Relaxed structures from a DFT study of BCl3 adsorbed on Ir(111)

They can include metastable forms and reference structures, such as a clean host or a free molecule. Learned potentials proposed many of the starting structures, and made any amorphous part.

A slab (BCl3Ir96), relaxed in rev-vdW-DF2 with the first 64 atoms held:
100
Lattice="10.9144 0 0 -5.4572 9.4522 0 0 0 27.5" pbc="T T F"
Ir 1.364 0.788 6
Ir 4.093 0.788 6
Ir 6.822 0.788 6
Ir 9.55 0.788 6
Ir 0 3.151 6
Ir 2.729 3.151 6
Ir 5.457 3.151 6
Ir 8.186 3.151 6
Ir -1.364 5.514 6
Ir 1.364 5.514 6
Ir 4.093 5.514 6
Ir 6.822 5.514 6
Ir -2.729 7.877 6
Ir 0 7.877 6
Ir 2.729 7.877 6
Ir 5.457 7.877 6
Ir 0 0 8.228
Ir 2.729 0 8.228
Ir 5.457 0 8.228
Ir 8.186 0 8.228
Ir -1.364 2.363 8.228
Ir 1.364 2.363 8.228
Ir 4.093 2.363 8.228
Ir 6.822 2.363 8.228
Ir -2.729 4.726 8.228
Ir 0 4.726 8.228
Ir 2.729 4.726 8.228
Ir 5.457 4.726 8.228
Ir -4.093 7.089 8.228
Ir -1.364 7.089 8.228
Ir 1.364 7.089 8.228
Ir 4.093 7.089 8.228
Ir 0 1.575 10.456
Ir 2.729 1.575 10.456
Ir 5.457 1.575 10.456
Ir 8.186 1.575 10.456
Ir -1.364 3.938 10.456
Ir 1.364 3.938 10.456
Ir 4.093 3.938 10.456
Ir 6.822 3.938 10.456
Ir -2.729 6.301 10.456
Ir 0 6.301 10.456
Ir 2.729 6.301 10.456
Ir 5.457 6.301 10.456
Ir -4.093 8.665 10.456
Ir -1.364 8.665 10.456
Ir 1.364 8.665 10.456
Ir 4.093 8.665 10.456
Ir 1.364 0.788 12.684
Ir 4.093 0.788 12.684
Ir 6.822 0.788 12.684
Ir 9.55 0.788 12.684
Ir 0 3.151 12.684
Ir 2.729 3.151 12.684
Ir 5.457 3.151 12.684
Ir 8.186 3.151 12.684
Ir -1.364 5.514 12.684
Ir 1.364 5.514 12.684
Ir 4.093 5.514 12.684
Ir 6.822 5.514 12.684
Ir -2.729 7.877 12.684
Ir 0 7.877 12.684
Ir 2.729 7.877 12.684
Ir 5.457 7.877 12.684
Ir 0.004 0.003 14.888
Ir -1.359 2.368 14.897
Ir 1.368 2.368 14.9
Ir 4.099 2.354 14.897
Ir 6.824 2.354 14.894
Ir -2.718 4.729 14.896
Ir 0.008 4.732 14.893
Ir 2.73 4.729 14.894
Ir 5.462 4.724 14.896
Ir -4.083 7.087 14.895
Ir -1.349 7.084 14.914
Ir 1.357 7.082 14.916
Ir 4.09 7.087 14.897
Ir -2.712 9.443 14.919
Ir 2.721 9.442 14.917
Ir 0.007 9.426 14.958
Ir 0.01 1.577 17.076
Ir 2.727 1.597 17.079
Ir 5.469 1.603 17.081
Ir 8.208 1.594 17.079
Ir -1.353 3.94 17.079
Ir 1.374 3.938 17.077
Ir 4.108 3.93 17.079
Ir 6.832 3.929 17.08
Ir -2.743 6.27 17.069
Ir 2.768 6.267 17.07
Ir 5.47 6.294 17.078
Ir -4.11 8.664 17.067
Ir -1.394 8.672 17.136
Ir 1.413 8.671 17.133
Ir 4.133 8.665 17.066
Ir 0.012 6.297 17.198
B 0.013 6.908 19.238
Cl -1.477 8.169 19.514
Cl 1.514 8.16 19.51
Cl 0.012 5.654 20.516

A slab (BCl3Ir96), relaxed in rev-vdW-DF2 with the first 64 atoms held:
100
Lattice="10.9144 0 0 -5.4572 9.4522 0 0 0 27.5" pbc="T T F"
Ir 1.364 0.788 6
Ir 4.093 0.788 6
Ir 6.822 0.788 6
Ir 9.55 0.788 6
Ir 0 3.151 6
Ir 2.729 3.151 6
Ir 5.457 3.151 6
Ir 8.186 3.151 6
Ir -1.364 5.514 6
Ir 1.364 5.514 6
Ir 4.093 5.514 6
Ir 6.822 5.514 6
Ir -2.729 7.877 6
Ir 0 7.877 6
Ir 2.729 7.877 6
Ir 5.457 7.877 6
Ir 0 0 8.228
Ir 2.729 0 8.228
Ir 5.457 0 8.228
Ir 8.186 0 8.228
Ir -1.364 2.363 8.228
Ir 1.364 2.363 8.228
Ir 4.093 2.363 8.228
Ir 6.822 2.363 8.228
Ir -2.729 4.726 8.228
Ir 0 4.726 8.228
Ir 2.729 4.726 8.228
Ir 5.457 4.726 8.228
Ir -4.093 7.089 8.228
Ir -1.364 7.089 8.228
Ir 1.364 7.089 8.228
Ir 4.093 7.089 8.228
Ir 0 1.575 10.456
Ir 2.729 1.575 10.456
Ir 5.457 1.575 10.456
Ir 8.186 1.575 10.456
Ir -1.364 3.938 10.456
Ir 1.364 3.938 10.456
Ir 4.093 3.938 10.456
Ir 6.822 3.938 10.456
Ir -2.729 6.301 10.456
Ir 0 6.301 10.456
Ir 2.729 6.301 10.456
Ir 5.457 6.301 10.456
Ir -4.093 8.665 10.456
Ir -1.364 8.665 10.456
Ir 1.364 8.665 10.456
Ir 4.093 8.665 10.456
Ir 1.364 0.788 12.684
Ir 4.093 0.788 12.684
Ir 6.822 0.788 12.684
Ir 9.55 0.788 12.684
Ir 0 3.151 12.684
Ir 2.729 3.151 12.684
Ir 5.457 3.151 12.684
Ir 8.186 3.151 12.684
Ir -1.364 5.514 12.684
Ir 1.364 5.514 12.684
Ir 4.093 5.514 12.684
Ir 6.822 5.514 12.684
Ir -2.729 7.877 12.684
Ir 0 7.877 12.684
Ir 2.729 7.877 12.684
Ir 5.457 7.877 12.684
Ir 2.739 0.004 14.898
Ir 5.467 0.02 14.929
Ir 8.188 0 14.887
Ir -1.36 2.359 14.899
Ir 1.366 2.362 14.905
Ir 4.115 2.355 14.93
Ir 6.838 2.361 14.899
Ir -2.72 4.717 14.904
Ir -0.022 4.706 14.942
Ir 2.724 4.721 14.895
Ir 5.462 4.719 14.894
Ir -4.091 7.09 14.897
Ir -1.358 7.089 14.898
Ir 1.364 7.09 14.896
Ir 4.09 7.092 14.898
Ir -5.457 9.451 14.895
Ir 6.796 3.98 17.047
Ir 8.214 1.547 17.111
Ir 0.035 1.555 17.072
Ir 2.73 1.568 17.087
Ir 1.383 3.932 17.086
Ir 4.087 3.954 17.076
Ir -2.723 6.324 17.075
Ir 0.013 6.308 17.083
Ir 2.735 6.296 17.078
Ir 5.462 6.305 17.078
Ir 1.379 8.631 17.071
Ir 4.106 8.65 17.079
Ir -4.082 8.66 17.078
Ir -1.36 8.654 17.081
Ir 5.482 1.581 17.168
Ir -1.364 3.934 17.158
B 8.081 1.769 19.196
Cl -2.025 3.534 19.542
Cl 6.139 1.867 19.55
Cl 8.815 0.555 20.307

A slab (BCl3Ir96), relaxed in rev-vdW-DF2 with the first 64 atoms held:
100
Lattice="10.9144 0 0 -5.4572 9.4522 0 0 0 27.5" pbc="T T F"
Ir 1.364 0.788 6
Ir 4.093 0.788 6
Ir 6.822 0.788 6
Ir 9.55 0.788 6
Ir 0 3.151 6
Ir 2.729 3.151 6
Ir 5.457 3.151 6
Ir 8.186 3.151 6
Ir -1.364 5.514 6
Ir 1.364 5.514 6
Ir 4.093 5.514 6
Ir 6.822 5.514 6
Ir -2.729 7.877 6
Ir 0 7.877 6
Ir 2.729 7.877 6
Ir 5.457 7.877 6
Ir 0 0 8.228
Ir 2.729 0 8.228
Ir 5.457 0 8.228
Ir 8.186 0 8.228
Ir -1.364 2.363 8.228
Ir 1.364 2.363 8.228
Ir 4.093 2.363 8.228
Ir 6.822 2.363 8.228
Ir -2.729 4.726 8.228
Ir 0 4.726 8.228
Ir 2.729 4.726 8.228
Ir 5.457 4.726 8.228
Ir -4.093 7.089 8.228
Ir -1.364 7.089 8.228
Ir 1.364 7.089 8.228
Ir 4.093 7.089 8.228
Ir 0 1.575 10.456
Ir 2.729 1.575 10.456
Ir 5.457 1.575 10.456
Ir 8.186 1.575 10.456
Ir -1.364 3.938 10.456
Ir 1.364 3.938 10.456
Ir 4.093 3.938 10.456
Ir 6.822 3.938 10.456
Ir -2.729 6.301 10.456
Ir 0 6.301 10.456
Ir 2.729 6.301 10.456
Ir 5.457 6.301 10.456
Ir -4.093 8.665 10.456
Ir -1.364 8.665 10.456
Ir 1.364 8.665 10.456
Ir 4.093 8.665 10.456
Ir 1.364 0.788 12.684
Ir 4.093 0.788 12.684
Ir 6.822 0.788 12.684
Ir 9.55 0.788 12.684
Ir 0 3.151 12.684
Ir 2.729 3.151 12.684
Ir 5.457 3.151 12.684
Ir 8.186 3.151 12.684
Ir -1.364 5.514 12.684
Ir 1.364 5.514 12.684
Ir 4.093 5.514 12.684
Ir 6.822 5.514 12.684
Ir -2.729 7.877 12.684
Ir 0 7.877 12.684
Ir 2.729 7.877 12.684
Ir 5.457 7.877 12.684
Ir 0.01 0.007 14.894
Ir 2.734 0.002 14.903
Ir -1.354 2.369 14.906
Ir 1.367 2.373 14.894
Ir 4.091 2.364 14.895
Ir 6.826 2.364 14.893
Ir -2.704 4.716 14.933
Ir 0.012 4.719 14.939
Ir 2.722 4.719 14.893
Ir 5.458 4.721 14.903
Ir -4.08 7.082 14.898
Ir -1.344 7.072 14.933
Ir 1.364 7.077 14.906
Ir 4.092 7.077 14.894
Ir 0.002 9.448 14.893
Ir 2.736 9.448 14.891
Ir 0.021 1.535 17.063
Ir 8.177 1.549 17.066
Ir 2.736 1.577 17.082
Ir 5.464 1.571 17.079
Ir -1.391 3.907 17.136
Ir 4.095 3.93 17.082
Ir 6.803 3.928 17.079
Ir -2.743 6.31 17.083
Ir 0.014 6.34 17.136
Ir 2.773 6.303 17.062
Ir 5.469 6.298 17.08
Ir -4.085 8.656 17.08
Ir -1.365 8.686 17.079
Ir 1.382 8.685 17.066
Ir 4.108 8.655 17.076
Ir 1.375 3.931 17.202
B 0.853 4.233 19.244
Cl -0.978 3.558 19.514
Cl 0.524 6.157 19.513
Cl 1.939 3.606 20.523

A slab (BCl3Ir96), relaxed in rev-vdW-DF2 with the first 64 atoms held:
100
Lattice="10.9144 0 0 -5.4572 9.4522 0 0 0 27.5" pbc="T T F"
Ir 1.364 0.788 6
Ir 4.093 0.788 6
Ir 6.822 0.788 6
Ir 9.55 0.788 6
Ir 0 3.151 6
Ir 2.729 3.151 6
Ir 5.457 3.151 6
Ir 8.186 3.151 6
Ir -1.364 5.514 6
Ir 1.364 5.514 6
Ir 4.093 5.514 6
Ir 6.822 5.514 6
Ir -2.729 7.877 6
Ir 0 7.877 6
Ir 2.729 7.877 6
Ir 5.457 7.877 6
Ir 0 0 8.228
Ir 2.729 0 8.228
Ir 5.457 0 8.228
Ir 8.186 0 8.228
Ir -1.364 2.363 8.228
Ir 1.364 2.363 8.228
Ir 4.093 2.363 8.228
Ir 6.822 2.363 8.228
Ir -2.729 4.726 8.228
Ir 0 4.726 8.228
Ir 2.729 4.726 8.228
Ir 5.457 4.726 8.228
Ir -4.093 7.089 8.228
Ir -1.364 7.089 8.228
Ir 1.364 7.089 8.228
Ir 4.093 7.089 8.228
Ir 0 1.575 10.456
Ir 2.729 1.575 10.456
Ir 5.457 1.575 10.456
Ir 8.186 1.575 10.456
Ir -1.364 3.938 10.456
Ir 1.364 3.938 10.456
Ir 4.093 3.938 10.456
Ir 6.822 3.938 10.456
Ir -2.729 6.301 10.456
Ir 0 6.301 10.456
Ir 2.729 6.301 10.456
Ir 5.457 6.301 10.456
Ir -4.093 8.665 10.456
Ir -1.364 8.665 10.456
Ir 1.364 8.665 10.456
Ir 4.093 8.665 10.456
Ir 1.364 0.788 12.684
Ir 4.093 0.788 12.684
Ir 6.822 0.788 12.684
Ir 9.55 0.788 12.684
Ir 0 3.151 12.684
Ir 2.729 3.151 12.684
Ir 5.457 3.151 12.684
Ir 8.186 3.151 12.684
Ir -1.364 5.514 12.684
Ir 1.364 5.514 12.684
Ir 4.093 5.514 12.684
Ir 6.822 5.514 12.684
Ir -2.729 7.877 12.684
Ir 0 7.877 12.684
Ir 2.729 7.877 12.684
Ir 5.457 7.877 12.684
Ir 0 0.02 14.925
Ir 2.727 0.002 14.9
Ir 1.348 2.351 14.93
Ir 4.097 2.36 14.902
Ir 6.825 2.359 14.903
Ir 9.54 2.36 14.898
Ir 0.003 4.716 14.892
Ir 2.74 4.719 14.894
Ir 5.487 4.706 14.945
Ir 8.186 4.718 14.907
Ir -4.091 7.088 14.897
Ir -1.358 7.088 14.895
Ir 1.375 7.092 14.897
Ir 4.103 7.089 14.899
Ir 0.008 9.451 14.896
Ir 2.738 9.45 14.886
Ir -1.322 3.981 17.048
Ir 8.179 1.541 17.117
Ir 2.751 1.567 17.085
Ir 5.444 1.555 17.072
Ir 4.093 3.929 17.086
Ir 1.391 3.95 17.074
Ir -2.712 6.321 17.071
Ir 0.02 6.302 17.077
Ir 2.739 6.296 17.082
Ir 5.465 6.309 17.084
Ir 4.101 8.632 17.069
Ir -4.075 8.651 17.083
Ir -1.355 8.658 17.083
Ir 1.374 8.651 17.076
Ir -0.004 1.582 17.168
Ir 6.841 3.934 17.162
B 8.329 1.769 19.199
Cl 7.522 3.543 19.536
Cl -0.647 1.868 19.553
Cl 7.588 0.569 20.32
